Relaxed crystal structures

GdVO4 (I41/amd), relaxed in PBE:
{"group": "I4_1/amd", "origin": 2, "cell": {"a": 7.279, "c": 6.37}, "sites": [["Gd", "4a", 0, 0.75, 0.125], ["V", "4b", 0, 0.25, 0.375], ["O", "16h", 0, 0.0678, 0.203]]}

CeVO3 (Pnma), relaxed in PBE:
{"group": "Pnma", "cell": {"a": 5.712, "b": 7.776, "c": 5.4}, "sites": [["Ce", "4c", 0.0609, 0.25, 0.9842], ["V", "4b", 0, 0, 0.5], ["O", "4c", 0.4676, 0.25, 0.0976], ["O", "8d", 0.3011, 0.0512, 0.6944]]}

Hf2VO6 (P42/mnm), relaxed in PBE:
{"group": "P4_2/mnm", "cell": {"a": 4.761, "c": 9.44}, "sites": [["V", "2a", 0, 0, 0], ["Hf", "4e", 0, 0, 0.3304], ["O", "4f", 0.2874, 0.2874, 0], ["O", "8j", 0.308, 0.308, 0.341]]}

Hf4V2O11 (C2/m), relaxed in PBE:
{"group": "C2/m", "cell": {"a": 10.93, "b": 3.962, "c": 10.506, "beta": 96.53}, "sites": [["Hf", "4i", 0.1342, 0, 0.4461], ["Hf", "4i", 0.936, 0, 0.1831], ["V", "4i", 0.2066, 0, 0.0942], ["O", "2a", 0, 0, 0], ["O", "4i", 0.7452, 0, 0.0882], ["O", "4i", 0.3836, 0, 0.1781], ["O", "4i", 0.6822, 0, 0.4552], ["O", "4i", 0.9444, 0, 0.3838], ["O", "4i", 0.1246, 0, 0.2451]]}

Hf4V2O11 (C2/m), relaxed in PBE:
{"group": "C2/m", "cell": {"a": 10.755, "b": 3.936, "c": 10.97, "beta": 101.46}, "sites": [["Hf", "4i", 0.1287, 0, 0.4509], ["V", "4i", 0.9286, 0, 0.2025], ["Hf", "4i", 0.1888, 0, 0.1023], ["O", "2a", 0, 0, 0], ["O", "4i", 0.7417, 0, 0.0835], ["O", "4i", 0.3848, 0, 0.1834], ["O", "4i", 0.677, 0, 0.455], ["O", "4i", 0.9338, 0, 0.3841], ["O", "4i", 0.1147, 0, 0.2545]]}

Hf5V2O13 (C2/m), relaxed in PBE:
{"group": "C2/m", "cell": {"a": 11.084, "b": 4.004, "c": 12.849, "beta": 106.19}, "sites": [["Hf", "2a", 0, 0, 0], ["Hf", "4i", 0.7666, 0, 0.6925], ["Hf", "4i", 0.4608, 0, 0.6149], ["V", "4i", 0.698, 0, 0.9097], ["O", "2b", 0, 0.5, 0], ["O", "4i", 0.1648, 0, 0.9373], ["O", "4i", 0.8464, 0, 0.8585], ["O", "4i", 0.6087, 0, 0.7568], ["O", "4i", 0.3016, 0, 0.6768], ["O", "4i", 0.9255, 0, 0.6296], ["O", "4i", 0.6182, 0, 0.5529]]}

Hf2VO6 (Fdd2), relaxed in PBE:
{"group": "Fdd2", "cell": {"a": 16.72, "b": 5.559, "c": 10.289}, "sites": [["V", "8a", 0, 0, 0.025], ["Hf", "16b", 0.3334, 0.0098, 0.015], ["O", "8a", 0, 0, 0.2118], ["O", "8a", 0, 0, 0.8183], ["O", "16b", 0.3282, 0.0187, 0.2304], ["O", "16b", 0.3322, 1.0056, 0.8123]]}

TaVO4 (Cmmm), relaxed in PBE:
{"group": "Cmmm", "cell": {"a": 6.738, "b": 6.611, "c": 3.033}, "sites": [["V", "2a", 0, 0, 0], ["Ta", "2c", 0.5, 0, 0.5], ["O", "4g", 0.3047, 0, 0], ["O", "4j", 0, 0.1986, 0.5]]}

Zr4V2O11 (C2/m), relaxed in PBE:
{"group": "C2/m", "cell": {"a": 10.858, "b": 3.961, "c": 10.589, "beta": 96.3}, "sites": [["Zr", "4i", 0.1341, 0, 0.4429], ["Zr", "4i", 0.9347, 0, 0.1839], ["V", "4i", 0.2047, 0, 0.09], ["O", "2a", 0, 0, 0], ["O", "4i", 0.7317, 0, 0.0856], ["O", "4i", 0.3791, 0, 0.1761], ["O", "4i", 0.6832, 0, 0.4517], ["O", "4i", 0.9428, 0, 0.3839], ["O", "4i", 0.1226, 0, 0.2435]]}
